Relaxed point defects in V3AlC2 (P63/mmc)

Each is one defect in a periodic cell, named by the atoms that it adds and removes. Nearby atoms may have rearranged, and its site needn't be the most stable one. Unless it was free, the lattice is the bulk crystal's, which may come from another functional.

One Al vacancy (Al17C36V54), relaxed in r2SCAN:
107
Lattice="-8.7156 0 0 4.3578 -7.548 0 0 0 17.8594" pbc="T T T"
V -1.453 -7.546 0.005
V 1.453 -7.546 0.005
V -2.904 -5.033 0.005
V 0 -5.032 0.007
V 2.904 -5.033 0.005
V -4.358 -2.516 0.012
V -1.451 -2.517 0.005
V 1.451 -2.517 0.005
V 0 0 0.014
C 0 -6.711 1.24
C -1.454 -4.193 1.24
C 1.454 -4.193 1.24
C -2.904 -6.709 1.25
C 2.904 -6.709 1.25
C -4.358 -4.203 1.251
C -5.818 -1.673 1.251
C -2.897 -1.673 1.251
C 0 -1.678 1.25
V -4.358 -5.856 2.303
V -1.453 -5.871 2.308
V 1.453 -5.871 2.308
V -5.812 -3.356 2.313
V -2.903 -3.356 2.313
V 0 -3.354 2.308
V -7.25 -0.846 2.303
V -4.358 -0.836 2.313
V -1.465 -0.846 2.303
Al -2.935 -5.082 4.465
Al 2.935 -5.082 4.465
Al 0 -5.032 4.465
Al -4.358 -2.516 4.465
Al -1.424 -2.465 4.465
Al 1.424 -2.465 4.465
Al -5.869 0 4.465
Al -2.847 0 4.465
V -4.358 -5.856 6.627
V -1.453 -5.871 6.621
V 1.453 -5.871 6.621
V -5.812 -3.356 6.617
V -2.903 -3.356 6.617
V 0 -3.354 6.621
V -7.25 -0.846 6.627
V -4.358 -0.836 6.617
V -1.465 -0.846 6.627
C -2.904 -6.709 7.68
C 0 -6.711 7.69
C 2.904 -6.709 7.68
C -4.358 -4.203 7.678
C -1.454 -4.193 7.69
C 1.454 -4.193 7.69
C -5.818 -1.673 7.678
C -2.897 -1.673 7.678
C 0 -1.678 7.68
V -1.453 -7.546 8.924
V 1.453 -7.546 8.924
V -2.904 -5.033 8.924
V 0 -5.032 8.923
V 2.904 -5.033 8.924
V -4.358 -2.516 8.917
V -1.451 -2.517 8.924
V 1.451 -2.517 8.924
V 0 0 8.916
C -4.358 -5.872 10.158
C -1.453 -5.871 10.16
C 1.453 -5.871 10.16
C -5.809 -3.354 10.157
C -2.907 -3.354 10.157
C 0 -3.355 10.16
C -7.264 -0.838 10.158
C -4.358 -0.841 10.157
C -1.452 -0.838 10.158
V -2.906 -6.71 11.234
V 0 -6.71 11.234
V 2.906 -6.71 11.234
V -4.358 -4.193 11.233
V -1.453 -4.193 11.234
V 1.453 -4.193 11.234
V -5.81 -1.678 11.233
V -2.906 -1.678 11.233
V 0 -1.676 11.234
Al -2.905 -5.031 13.395
Al 0 -5.032 13.395
Al 2.905 -5.031 13.395
Al -4.358 -2.516 13.395
Al -1.453 -2.516 13.395
Al 1.453 -2.516 13.395
Al -5.81 0 13.395
Al -2.906 0 13.395
Al 0 0 13.395
V -2.906 -6.71 15.555
V 0 -6.71 15.555
V 2.906 -6.71 15.555
V -4.358 -4.193 15.556
V -1.453 -4.193 15.555
V 1.453 -4.193 15.555
V -5.81 -1.678 15.556
V -2.906 -1.678 15.556
V 0 -1.676 15.555
C -4.358 -5.872 16.631
C -1.453 -5.871 16.629
C 1.453 -5.871 16.629
C -5.809 -3.354 16.632
C -2.907 -3.354 16.632
C 0 -3.355 16.629
C -7.264 -0.838 16.631
C -4.358 -0.841 16.632
C -1.452 -0.838 16.631
